Relaxed structures: Cmcm BaZnOS(010) on Fm-3m NaI(100)

5 cells of BaZnOS(010) on 6 of NaI(100), with [201] along [01-3]; the film is strained by +2.6% and −0.7% in the plane and −1.1% along its normal. The learned potential PET-MAD placed the film on the substrate, for up to three pairs of terminations. DFT then relaxed up to 6 Å on each side of the interface, with the rest of the substrate held and the rest of the film rigid, and the same atoms of each slab alone.

The interface (30 Ba, 36 I, 36 Na, 30 O, 30 S and 30 Zn atoms), relaxed in r2SCAN+rVV10:
192
Lattice="4.512 9.0239 0 -9.0239 9.0239 0 0 0 50.4" pbc="T T F"
I -4.506 4.511 7
I 0.006 4.511 7
I -9.018 9.023 7
I -4.506 9.023 7
I 0.006 9.023 7
I -4.506 13.535 7
Na -2.249 2.256 7.173
Na -6.761 6.768 7.173
Na -2.249 6.768 7.173
Na 2.263 6.768 7.173
Na -6.761 11.28 7.173
Na -2.249 11.28 7.173
Na -4.5 4.517 10.21
Na 0.012 4.517 10.21
Na -9.012 9.028 10.21
Na -4.5 9.028 10.21
Na 0.012 9.028 10.21
Na -4.5 13.54 10.21
I -2.253 2.257 10.276
I -6.765 6.769 10.276
I -2.253 6.769 10.276
I 2.259 6.769 10.276
I -6.765 11.281 10.276
I -2.253 11.281 10.276
I 0 0 13.433
Na -2.256 2.256 13.433
I -4.512 4.512 13.433
I 0 4.512 13.433
Na -6.768 6.768 13.433
Na -2.256 6.768 13.433
Na 2.256 6.768 13.433
I -4.512 9.024 13.433
I 0 9.024 13.433
Na -6.768 11.28 13.433
Na -2.256 11.28 13.433
I -4.512 13.536 13.433
Na 0 0 16.623
I -2.256 2.256 16.623
Na -4.512 4.512 16.623
Na 0 4.512 16.623
I -6.768 6.768 16.623
I -2.256 6.768 16.623
I 2.256 6.768 16.623
Na -4.512 9.024 16.623
Na 0 9.024 16.623
I -6.768 11.28 16.623
I -2.256 11.28 16.623
Na -4.512 13.536 16.623
Na -2.26 11.282 19.635
Na 2.254 6.772 19.714
I -0.005 9.011 19.695
I -4.518 13.553 19.691
Na -2.309 6.819 19.811
Na -2.204 15.728 19.818
Na -2.193 2.204 19.898
I -4.43 4.529 19.95
I -0.092 4.554 19.906
I -8.926 8.988 19.897
I -4.598 8.995 19.941
Na -6.83 11.336 19.902
I -2.296 11.287 22.569
I 2.276 6.78 22.729
Na -0.012 9.067 22.72
Na -4.509 13.532 22.721
I 2.416 10.988 23.175
I -6.954 11.57 23.193
Na -0.108 4.869 23.317
Na -4.675 9.321 23.316
Na -4.379 17.732 23.279
Na 0.136 13.178 23.373
I -2.088 15.366 23.727
I -2.338 7.246 23.782
S -4.886 16.814 25.948
S -3.13 4.133 25.984
S 0.551 5.818 25.957
S -5.704 9.473 25.983
S -2.149 11.316 26.052
Ba -4.416 6.804 27.024
Zn 2.349 6.801 27.038
Ba 2.76 10.456 27.025
Ba -7.091 12.173 27.025
Ba -3.47 14.063 27.047
Zn -1.279 4.994 27.079
Zn -7.561 8.609 27.069
Ba -0.851 8.566 27.053
Zn -3.946 10.409 27.12
Zn -0.365 12.219 27.134
O -0.611 3.588 28.318
O -6.905 7.223 28.341
O 1.625 8.155 28.312
O -8.225 10.007 28.321
O -5.941 14.464 28.298
O -1.932 6.373 28.356
O -3.271 9.02 28.376
O 0.368 10.841 28.359
O -4.679 11.782 28.355
O -1.044 13.604 28.387
Zn 0.094 2.288 29.61
Ba 0.548 5.897 29.648
Zn 1.003 9.489 29.621
Zn -5.321 13.136 29.613
Zn -1.709 14.94 29.648
Ba -4.871 16.733 29.646
Ba -3.066 4.096 29.684
Zn -2.615 7.691 29.651
Ba -5.768 9.512 29.675
Ba -2.161 11.316 29.677
S -4.42 6.807 30.824
S -0.799 8.599 30.807
S 2.813 10.395 30.793
S -7.133 12.234 30.786
S -3.526 14.033 30.805
S -1.259 4.999 32.23
S 2.35 6.804 32.23
S -7.576 8.609 32.23
S -3.966 10.414 32.23
S -0.357 12.218 32.23
Ba 0.095 2.292 33.335
Ba -2.613 7.706 33.335
Ba 0.997 9.511 33.335
Ba -5.32 13.12 33.335
Ba -1.71 14.925 33.335
Zn -3.064 4.096 33.422
Zn 0.546 5.901 33.422
Zn -5.771 9.51 33.422
Zn -2.161 11.315 33.422
Zn -4.869 16.729 33.422
O -2.388 2.741 34.682
O 1.222 4.546 34.682
O -3.742 5.449 34.682
O -0.132 7.253 34.682
O -5.095 8.156 34.682
O 3.478 9.058 34.682
O -1.485 9.961 34.682
O -6.449 10.863 34.682
O -2.839 12.668 34.682
O -4.192 15.375 34.682
Zn -4.418 6.802 35.942
Zn -0.808 8.607 35.942
Zn 2.801 10.412 35.942
Zn -7.125 12.217 35.942
Zn -3.515 14.021 35.942
Ba -1.258 4.998 36.029
Ba 2.351 6.803 36.029
Ba -7.575 8.608 36.029
Ba -3.965 10.413 36.029
Ba -0.356 12.218 36.029
S 0.094 2.292 37.134
S -2.613 7.707 37.134
S 0.996 9.511 37.134
S -5.321 13.121 37.134
S -1.711 14.926 37.134
S -3.064 4.097 38.581
S 0.545 5.902 38.581
S -5.771 9.511 38.581
S -2.162 11.316 38.581
S -4.869 16.73 38.581
Zn -1.26 5 39.742
Ba -4.412 6.809 39.713
Zn 2.35 6.805 39.742
Zn -7.576 8.609 39.742
Ba -0.803 8.613 39.713
Zn -3.967 10.414 39.742
Ba 2.807 10.418 39.713
Ba -7.12 12.223 39.713
Zn -0.357 12.219 39.742
Ba -3.51 14.028 39.713
O -0.598 3.667 41.027
O -1.928 6.323 41.033
O -6.914 7.276 41.027
O 1.682 8.128 41.033
O -3.305 9.081 41.027
O -8.245 9.932 41.033
O 0.305 10.886 41.027
O -4.635 11.737 41.033
O -1.025 13.542 41.033
O -6.012 14.495 41.027
Zn 0.093 2.29 42.314
Ba -3.061 4.096 42.287
Ba 0.548 5.901 42.287
Zn -2.614 7.705 42.314
Ba -5.769 9.511 42.287
Zn 0.995 9.509 42.314
Ba -2.159 11.316 42.287
Zn -5.321 13.119 42.314
Zn -1.712 14.924 42.314
Ba -4.866 16.73 42.287
S -4.419 6.805 43.439
S -0.81 8.61 43.439
S 2.8 10.415 43.439
S -7.126 12.22 43.439
S -3.517 14.025 43.439

The strained slab of Cmcm BaZnOS(010) alone (30 Ba, 30 O, 30 S and 30 Zn atoms), relaxed in r2SCAN+rVV10:
120
Lattice="4.512 9.0239 0 -9.0239 9.0239 0 0 0 30.72" pbc="T T F"
S -3.064 4.097 6.612
S 0.546 5.903 6.612
S -5.771 9.512 6.612
S -2.161 11.317 6.611
S -4.868 16.732 6.611
Zn -1.258 4.999 7.728
Zn 2.352 6.804 7.728
Zn -7.575 8.608 7.728
Zn -3.965 10.413 7.728
Zn -0.356 12.217 7.728
Ba -4.415 6.805 7.759
Ba -0.807 8.61 7.759
Ba 2.803 10.414 7.76
Ba -7.122 12.22 7.759
Ba -3.514 14.024 7.759
O -0.566 3.613 9.013
O -1.95 6.381 9.017
O -6.882 7.221 9.011
O 1.662 8.184 9.018
O -3.272 9.028 9.012
O -8.266 9.989 9.018
O 0.336 10.831 9.011
O -4.656 11.794 9.017
O -1.047 13.598 9.019
O -5.98 14.441 9.011
Zn 0.096 2.292 10.311
Ba -3.063 4.098 10.328
Ba 0.547 5.903 10.327
Zn -2.612 7.706 10.311
Ba -5.769 9.513 10.327
Zn 0.998 9.51 10.312
Ba -2.16 11.318 10.328
Zn -5.318 13.12 10.311
Zn -1.709 14.925 10.311
Ba -4.868 16.732 10.328
S -4.417 6.805 11.474
S -0.807 8.609 11.474
S 2.802 10.415 11.474
S -7.124 12.22 11.474
S -3.515 14.025 11.474
S -1.258 5 12.899
S 2.352 6.805 12.899
S -7.575 8.61 12.899
S -3.965 10.415 12.899
S -0.356 12.22 12.899
Ba 0.096 2.293 14.004
Ba -2.611 7.707 14.004
Ba 0.998 9.512 14.004
Ba -5.319 13.122 14.004
Ba -1.709 14.927 14.004
Zn -3.063 4.097 14.09
Zn 0.547 5.902 14.09
Zn -5.77 9.511 14.09
Zn -2.16 11.316 14.09
Zn -4.867 16.731 14.09
O -2.386 2.743 15.351
O 1.223 4.548 15.351
O -3.74 5.45 15.351
O -0.131 7.255 15.351
O -5.094 8.157 15.351
O 3.479 9.059 15.351
O -1.484 9.962 15.351
O -6.448 10.864 15.351
O -2.838 12.669 15.351
O -4.191 15.376 15.351
Zn -4.417 6.804 16.611
Zn -0.807 8.608 16.611
Zn 2.803 10.413 16.611
Zn -7.124 12.218 16.611
Zn -3.514 14.023 16.611
Ba -1.257 5 16.698
Ba 2.353 6.805 16.698
Ba -7.574 8.609 16.698
Ba -3.964 10.414 16.698
Ba -0.355 12.219 16.698
S 0.095 2.293 17.803
S -2.612 7.708 17.803
S 0.997 9.513 17.803
S -5.319 13.122 17.803
S -1.71 14.927 17.803
S -3.063 4.098 19.25
S 0.547 5.903 19.25
S -5.77 9.512 19.25
S -2.161 11.317 19.25
S -4.868 16.732 19.25
Zn -1.258 5.001 20.41
Ba -4.411 6.81 20.382
Zn 2.351 6.806 20.41
Zn -7.575 8.611 20.41
Ba -0.802 8.615 20.382
Zn -3.966 10.415 20.41
Ba 2.808 10.419 20.382
Ba -7.118 12.224 20.382
Zn -0.356 12.22 20.41
Ba -3.509 14.029 20.382
O -0.596 3.668 21.696
O -1.927 6.324 21.702
O -6.913 7.278 21.696
O 1.683 8.129 21.702
O -3.304 9.082 21.696
O -8.243 9.934 21.702
O 0.306 10.887 21.696
O -4.634 11.739 21.702
O -1.024 13.543 21.702
O -6.011 14.497 21.696
Zn 0.094 2.292 22.983
Ba -3.06 4.098 22.956
Ba 0.549 5.902 22.956
Zn -2.613 7.706 22.983
Ba -5.768 9.512 22.956
Zn 0.997 9.511 22.983
Ba -2.158 11.317 22.956
Zn -5.32 13.12 22.983
Zn -1.71 14.925 22.983
Ba -4.865 16.731 22.956
S -4.418 6.807 24.108
S -0.808 8.612 24.108
S 2.801 10.416 24.108
S -7.125 12.221 24.108
S -3.516 14.026 24.108
